Relaxed crystal structures

Cs2WBr6 (I4/mmm), relaxed in r2SCAN+rVV10:
{"group": "I4/mmm", "cell": {"a": 7.417, "c": 10.991}, "sites": [["W", "2a", 0, 0, 0], ["Cs", "4d", 0, 0.5, 0.25], ["Br", "4e", 0, 0, 0.2346], ["Br", "8h", 0.2412, 0.2412, 0]]}

Cs2NaWBr6 (Fm-3m), relaxed in r2SCAN+rVV10:
{"group": "Fm-3m", "cell": {"a": 10.893}, "sites": [["W", "4a", 0, 0, 0], ["Na", "4b", 0.5, 0.5, 0.5], ["Cs", "8c", 0.25, 0.25, 0.25], ["Br", "24e", 0.2378, 0, 0]]}

K2WBr6 (I4/m), relaxed in r2SCAN+rVV10:
{"group": "I4/m", "cell": {"a": 6.996, "c": 11.163}, "sites": [["K", "4d", 0, 0.5, 0.25], ["W", "2a", 0, 0, 0], ["Br", "4e", 0, 0, 0.2318], ["Br", "8h", 0.1924, 0.3043, 0]]}

Cs2AgWBr6 (Fm-3m), relaxed in r2SCAN+rVV10:
{"group": "Fm-3m", "cell": {"a": 10.814}, "sites": [["W", "4a", 0, 0, 0], ["Ag", "4b", 0.5, 0.5, 0.5], ["Cs", "8c", 0.25, 0.25, 0.25], ["Br", "24e", 0.2402, 0, 0]]}

CsMnWBr6 (F-43m), relaxed in r2SCAN+rVV10:
{"group": "F-43m", "cell": {"a": 10.503}, "sites": [["W", "4a", 0, 0, 0], ["Mn", "4b", 0.5, 0.5, 0.5], ["Cs", "4c", 0.25, 0.25, 0.25], ["Br", "24f", 0.2467, 0, 0]]}

Cs2TlWBr6 (Fm-3m), relaxed in r2SCAN+rVV10:
{"group": "Fm-3m", "cell": {"a": 11.342}, "sites": [["W", "4a", 0, 0, 0], ["Tl", "4b", 0.5, 0.5, 0.5], ["Cs", "8c", 0.25, 0.25, 0.25], ["Br", "24e", 0.2278, 0, 0]]}

CsWBr6 (R-3), relaxed in r2SCAN+rVV10:
{"group": "R-3", "cell": {"a": 9.862, "c": 9.129}, "sites": [["W", "3a", 0, 0, 0], ["Cs", "3b", 0, 0, 0.5], ["Br", "18f", 0.1779, 0.2266, 0.1574]]}

Na3WBr6 (R-3), relaxed in r2SCAN+rVV10:
{"group": "R-3", "cell": {"a": 7.247, "c": 18.44}, "sites": [["W", "3a", 0, 0, 0], ["Na", "3b", 0, 0, 0.5], ["Na", "6c", 0, 0, 0.1976], ["Br", "18f", 0.2803, -0.026, 0.0805]]}

Cs2NaWBr6 (Fm-3m), relaxed in r2SCAN+U:
{"group": "Fm-3m", "cell": {"a": 11.059}, "sites": [["W", "4a", 0, 0, 0], ["Na", "4b", 0.5, 0.5, 0.5], ["Cs", "8c", 0.25, 0.25, 0.25], ["Br", "24e", 0.2374, 0, 0]]}

CsNiWBr6 (F-43m), relaxed in r2SCAN+rVV10:
{"group": "F-43m", "cell": {"a": 10.336}, "sites": [["W", "4a", 0, 0, 0], ["Ni", "4b", 0.5, 0.5, 0.5], ["Cs", "4c", 0.25, 0.25, 0.25], ["Br", "24f", 0.2496, 0, 0]]}

KVWBr6 (P312), relaxed in r2SCAN+rVV10:
{"group": "P312", "cell": {"a": 6.639, "c": 7.31}, "sites": [["K", "1a", 0, 0, 0], ["V", "1d", "1/3", "2/3", 0.5], ["W", "1f", "2/3", "1/3", 0.5], ["Br", "6l", 0.36, 0.0037, 0.2946]]}

KVWBr6 (R3), relaxed in r2SCAN+rVV10:
{"group": "R3", "cell": {"a": 6.928, "c": 18.757}, "sites": [["K", "3a", 0, 0, 0], ["V", "3a", 0, 0, 0.3409], ["W", "3a", 0, 0, 0.6729], ["Br", "9b", 0.3942, 0.0038, -0.0762], ["Br", "9b", 0.3833, 0.3743, 0.0882]]}
